Relaxed surfaces of AcSc2Ag3O6 (P63/mcm)

Miller indices refer to the conventional cell with roughly a = 6.0 Å, c = 12.4 Å. A slab's termination, or an adsorbate's site, needn't be the most stable one. Unless it was free, the lattice is the bulk crystal's, which may come from another functional.

A (21-30) slab (12 Ac, 36 Ag, 72 O and 24 Sc atoms), relaxed in r2SCAN with the first 64 atoms held:
144
Lattice="12.4476 0 0 0 15.7875 0 0 0 28.5727" pbc="T T F"
O 1.05 8.471 11.833
Ag 3.112 8.502 11.806
O 5.173 8.471 11.833
Sc 0 13.532 12.008
Sc 6.224 13.532 12.008
O 7.274 3.259 12.095
Ag 9.336 3.298 12.108
O 11.397 3.259 12.095
O 1.05 4.635 12.572
Ag 3.112 4.596 12.558
O 5.173 4.635 12.572
Sc 0 10.149 12.659
Sc 6.224 10.149 12.659
O 7.274 15.21 12.833
O 11.397 15.21 12.833
Ag 9.336 15.179 12.86
O 7.274 11.978 13.048
Ag 9.336 11.97 13.008
O 11.397 11.978 13.048
Ac 0 6.766 13.31
Ac 6.224 6.766 13.31
O 1.05 1.554 13.571
Ag 3.112 1.562 13.612
O 5.173 1.554 13.571
O 1.05 14.109 13.787
Ag 3.112 14.14 13.76
O 5.173 14.109 13.787
Sc 0 3.383 13.961
Sc 6.224 3.383 13.961
O 7.274 8.897 14.048
O 11.397 8.897 14.048
Ag 9.336 8.936 14.061
Ag 3.112 10.235 14.511
O 1.05 10.273 14.525
O 5.173 10.273 14.525
Sc 0 0 14.612
Sc 6.224 0 14.612
Ag 9.336 5.03 14.813
O 7.274 5.061 14.786
O 11.397 5.061 14.786
O 7.274 1.829 15.002
Ag 9.336 1.821 14.961
O 11.397 1.829 15.002
Ac 0 12.404 15.263
Ac 6.224 12.404 15.263
O 1.05 7.192 15.524
O 5.173 7.192 15.524
Ag 3.112 7.2 15.565
O 1.05 3.96 15.74
Ag 3.112 3.991 15.713
O 5.173 3.96 15.74
Sc 0 9.021 15.914
Sc 6.224 9.021 15.914
O 7.274 14.535 16.001
O 11.397 14.535 16.001
Ag 9.336 14.574 16.015
O 1.05 0.124 16.478
Ag 3.112 0.085 16.464
O 5.173 0.124 16.478
Sc 0 5.638 16.565
Sc 6.224 5.638 16.565
O 7.274 10.7 16.739
O 11.397 10.7 16.739
Ag 9.336 10.669 16.766
O 1.049 13.083 8.035
O 5.175 13.083 8.035
Ag 3.112 13.122 8.051
Ag 3.112 8.844 8.773
O 1.035 8.966 8.752
O 5.188 8.966 8.752
Sc 6.232 14.455 9.014
Sc 12.44 14.455 9.014
O 7.293 0.298 9.116
Ag 9.336 0.277 9.133
O 11.379 0.298 9.116
Ac 0.255 11.118 9.265
Ac 5.969 11.118 9.265
Ag 3.112 6.044 9.763
O 1.092 6.078 9.78
O 5.132 6.078 9.78
O 1.043 2.959 10.039
Ag 3.112 3.013 10.031
O 5.18 2.959 10.039
Sc 0.17 7.809 10.127
Sc 6.054 7.809 10.127
O 7.248 13.148 10.138
O 11.424 13.148 10.138
Ag 9.336 13.257 10.286
Ag 3.112 14.659 10.731
O 1.041 14.788 10.688
O 5.183 14.788 10.688
Sc 0.198 4.577 10.756
Sc 6.025 4.577 10.756
O 7.253 9.605 10.796
O 11.418 9.605 10.796
Ag 9.336 9.615 10.92
O 7.298 6.354 11.1
O 11.374 6.354 11.1
Ac 6.314 1.215 11.214
Ac 12.357 1.215 11.214
Ag 9.336 6.377 11.218
O 1.054 11.653 11.525
O 5.169 11.653 11.525
Ag 3.112 11.667 11.608
O 7.278 7.518 17.047
Ag 9.336 7.504 16.965
O 11.393 7.518 17.047
Ac 0.09 2.168 17.358
Ac 6.134 2.168 17.358
Ag 3.112 12.793 17.355
O 1.074 12.816 17.473
O 5.15 12.816 17.473
Ag 3.112 9.556 17.653
Ag 9.336 4.512 17.842
O 1.03 9.565 17.776
O 5.194 9.565 17.776
Sc 6.422 14.594 17.817
Sc 12.249 14.594 17.817
O 7.264 4.382 17.885
O 11.407 4.382 17.885
Ag 3.112 5.913 18.286
O 1.024 6.023 18.435
O 5.2 6.023 18.435
Sc 6.393 11.362 18.445
Sc 12.278 11.362 18.445
O 7.267 0.424 18.533
Ag 9.336 0.37 18.542
O 11.404 0.424 18.533
O 7.316 13.093 18.793
Ag 9.336 13.126 18.81
O 11.356 13.093 18.793
Ac 6.479 8.053 19.308
Ac 12.193 8.053 19.308
Ag 3.112 3.106 19.439
O 1.069 3.085 19.456
O 5.155 3.085 19.456
Sc 0.008 4.716 19.559
Sc 6.216 4.716 19.559
O 7.259 10.205 19.82
O 11.412 10.205 19.82
Ag 9.336 10.326 19.8
Ag 9.336 6.048 20.521
O 7.272 6.088 20.538
O 11.399 6.088 20.538

A (10-10) slab (4 Ac, 12 Ag, 24 O and 8 Sc atoms), relaxed in r2SCAN:
48
Lattice="5.9671 0 0 0 12.4476 0 0 0 24.9451" pbc="T T F"
O 1.573 1.058 8.001
Ag 1.569 3.112 8.021
O 1.573 5.166 8.001
O 4.394 7.282 8.001
Ag 4.398 9.336 8.021
O 4.394 11.39 8.001
Sc 0 0 8.472
Sc 0 6.224 8.472
Ac 2.984 0 9.702
Ac 2.984 6.224 9.702
O 5.184 1.059 9.995
O 5.184 5.164 9.995
O 0.783 7.283 9.995
O 0.783 11.388 9.995
Ag 5.292 3.112 10.063
Ag 0.675 9.336 10.063
Sc 0 0 11.723
Sc 0 6.224 11.723
O 1.887 1.04 11.768
Ag 1.882 3.112 11.796
O 1.887 5.184 11.768
O 4.08 7.264 11.768
Ag 4.085 9.336 11.796
O 4.08 11.407 11.768
Ag 4.866 3.112 13.149
Ag 1.101 9.336 13.149
Sc 2.984 0 13.222
O 4.871 1.04 13.177
O 4.871 5.184 13.177
Sc 2.984 6.224 13.222
O 1.096 7.264 13.177
O 1.096 11.407 13.177
Ag 2.309 3.112 14.882
Ag 3.658 9.336 14.882
O 2.2 1.059 14.95
O 2.2 5.164 14.95
O 3.767 7.283 14.95
O 3.767 11.388 14.95
Ac 0 0 15.244
Ac 0 6.224 15.244
Sc 2.984 0 16.473
Sc 2.984 6.224 16.473
O 4.557 1.058 16.944
Ag 4.552 3.112 16.924
O 4.557 5.166 16.944
O 1.411 7.282 16.944
Ag 1.415 9.336 16.924
O 1.411 11.39 16.944
